Relaxed structures: P-4m2 Si3Ge(112) [diamond structure (110)] on Cmc21 Sr2Nb2O7(010)

1 cell of Si3Ge(112) on 2 of Sr2Nb2O7(010), with [1-10] along [001]; the film is strained by +4.4% and +2.2% in the plane and −1.8% along its normal. The learned potential PET-MAD placed the film on the substrate, for up to three pairs of terminations. DFT then relaxed up to 6 Å on each side of the interface, with the rest of the substrate held and the rest of the film rigid, and the same atoms of each slab alone.

The interface (Ge12H4Nb16O56Si36Sr16), relaxed in r2SCAN+rVV10:
140
Lattice="0 5.7132 0 -7.9218 0 0 0 0 64" pbc="T T F"
O -7.919 1.044 7.671
O -3.958 1.044 7.671
O -7.919 3.892 8.049
O -3.958 3.892 8.049
Sr -5.94 2.408 8.36
Sr -1.979 2.408 8.36
Nb -7.917 5.456 8.943
Nb -3.957 5.456 8.943
O -5.94 5.666 9.325
O -1.979 5.666 9.325
O -7.92 1.749 10.352
O -3.959 1.749 10.352
O -7.92 4.607 10.897
O -3.959 4.607 10.897
Nb -7.91 2.877 11.807
Nb -3.949 2.877 11.807
Sr -5.936 0.021 11.959
Sr -1.975 0.021 11.959
O -5.94 2.993 12.042
O -1.979 2.993 12.042
O -3.961 1.424 13.148
O 0 1.424 13.148
O -3.961 4.28 13.564
O 0 4.28 13.564
O -5.941 0.142 14.659
O -1.98 0.142 14.659
Sr -5.941 2.875 14.734
Sr -1.98 2.875 14.734
Nb -3.961 0.006 14.91
Nb 0 0.006 14.91
O -3.961 1.74 15.828
O 0 1.74 15.828
O -3.961 4.558 16.331
O 0 4.558 16.331
O -5.941 2.883 17.384
O -1.98 2.883 17.384
Nb -3.961 2.689 17.686
Nb 0 2.689 17.686
O -3.961 1.18 18.697
O 0 1.18 18.697
Sr -5.941 5.352 18.854
Sr -1.98 5.352 18.854
O -3.961 3.9 19.099
O 0 3.9 19.099
O -5.941 1.043 20.94
O -1.98 1.043 20.94
Sr -3.961 2.495 21.185
Sr 0 2.495 21.185
O -5.941 4.036 21.341
O -1.98 4.036 21.341
Nb -5.941 5.546 22.353
Nb -1.98 5.546 22.353
O -3.961 0.026 22.655
O 0 0.026 22.655
O -5.941 1.701 23.708
O -1.98 1.701 23.708
O -5.941 4.597 24.21
O -1.98 4.597 24.21
Nb -5.941 2.863 25.128
Nb -1.98 2.863 25.128
Sr -3.961 0.018 25.305
Sr 0 0.018 25.305
O -3.961 2.998 25.38
O 0 2.998 25.38
O -5.941 1.424 26.474
O -1.98 1.424 26.474
O -5.941 4.28 26.89
O -1.98 4.28 26.89
O 0 0.106 28.019
O -3.961 0.192 27.964
Sr -3.962 2.91 28.024
Sr 0.001 2.912 27.996
Nb -5.934 0.033 28.216
Nb -1.986 0.032 28.215
O -5.964 1.841 29.109
O -1.958 1.84 29.107
O -5.824 4.664 29.725
O -2.098 4.663 29.726
O -3.961 2.879 30.742
O -0.001 3.103 30.721
Nb -5.959 2.668 30.911
Nb -1.963 2.665 30.908
O -6.039 1.082 31.707
O -1.887 1.08 31.709
Sr -3.963 5.386 31.693
Sr -0.002 5.302 32.147
O -2.035 3.838 32.628
O -5.886 3.855 32.627
Ge -3.975 1.694 34.152
Si -2.044 3.122 34.194
Si -5.872 3.167 34.208
Si -7.906 1.97 34.386
Si -5.913 4.725 36.039
Ge -2.001 4.728 36.028
Si -7.892 0.382 36.08
Si -3.984 0.43 36.143
Si -5.915 3.255 37.939
Ge -7.918 1.854 38.012
Si -3.957 1.851 38.016
Si -1.998 3.253 37.967
Si -3.926 0.399 39.885
Si -0.023 0.372 39.913
Ge -5.927 4.703 39.906
Si -1.98 4.686 39.892
Ge -3.956 1.846 41.81
Si -0.009 1.83 41.797
Si -5.973 3.229 41.818
Si -1.955 3.256 41.789
Si -7.906 0.399 43.694
Si -4.002 0.372 43.722
Si -5.959 4.686 43.701
Ge -1.985 4.703 43.715
Si -3.988 1.83 45.606
Ge -0.014 1.846 45.62
Si -2.031 3.229 45.627
Si -5.935 3.256 45.599
Si -3.964 0.399 47.503
Si -0.06 0.372 47.532
Ge -5.964 4.703 47.524
Si -2.017 4.686 47.511
Ge -3.993 1.846 49.429
Si -0.046 1.83 49.415
Si -6.01 3.229 49.436
Si -1.992 3.256 49.408
Si -4.022 0.377 51.344
Si -0.006 0.389 51.304
Si -5.979 4.685 51.315
Ge -2.008 4.702 51.331
Si -3.994 1.844 53.212
Ge -0.025 1.84 53.234
Si -5.948 3.237 53.201
Si -2.035 3.217 53.236
Si -0.051 0.319 55.087
Si -3.968 0.373 55.056
Ge -5.954 4.725 55.07
Si -2.025 4.717 55.055
H -3.956 1.159 56.329
H -2.052 3.946 56.336
H -0.054 1.113 56.352
H -5.929 3.898 56.368

The strained slab of P-4m2 Si3Ge(112) [diamond structure (110)] alone (Ge12H4Si36), relaxed in r2SCAN+rVV10:
52
Lattice="0 5.7132 0 -7.9218 0 0 0 0 35.84" pbc="T T F"
Ge -3.992 1.709 6.788
Si -7.91 1.868 7.023
Si -5.913 2.931 7.589
Si -2.022 2.872 7.565
Si -7.903 0.4 8.861
Si -3.992 0.469 8.895
Si -5.924 4.803 8.922
Ge -2.009 4.802 8.889
Si -3.962 1.848 10.805
Ge -0.008 1.832 10.799
Si -5.924 3.239 10.774
Si -2.006 3.24 10.802
Si -3.937 0.404 12.698
Si -0.033 0.377 12.726
Ge -5.938 4.707 12.719
Si -1.99 4.691 12.705
Si -0.019 1.835 14.61
Ge -3.966 1.851 14.624
Si -5.984 3.234 14.631
Si -1.966 3.26 14.602
Si -7.917 0.404 16.507
Si -4.013 0.377 16.535
Si -5.97 4.691 16.515
Ge -1.995 4.707 16.528
Si -3.999 1.835 18.419
Ge -0.024 1.851 18.433
Si -2.042 3.234 18.44
Si -5.945 3.26 18.412
Si -3.974 0.404 20.316
Si -0.07 0.377 20.345
Ge -5.975 4.707 20.337
Si -2.028 4.691 20.324
Si -0.056 1.835 22.229
Ge -4.004 1.851 22.242
Si -6.021 3.234 22.249
Si -2.003 3.26 22.221
Si -0.016 0.393 24.117
Si -5.989 4.69 24.128
Ge -2.018 4.706 24.145
Si -4.033 0.382 24.157
Si -4.005 1.849 26.026
Ge -0.035 1.845 26.048
Si -5.959 3.241 26.014
Si -2.046 3.222 26.049
Si -0.061 0.324 27.9
Si -3.979 0.378 27.869
Ge -5.964 4.73 27.883
Si -2.035 4.721 27.868
H -3.967 1.164 29.142
H -2.062 3.951 29.149
H -0.065 1.118 29.166
H -5.94 3.902 29.182
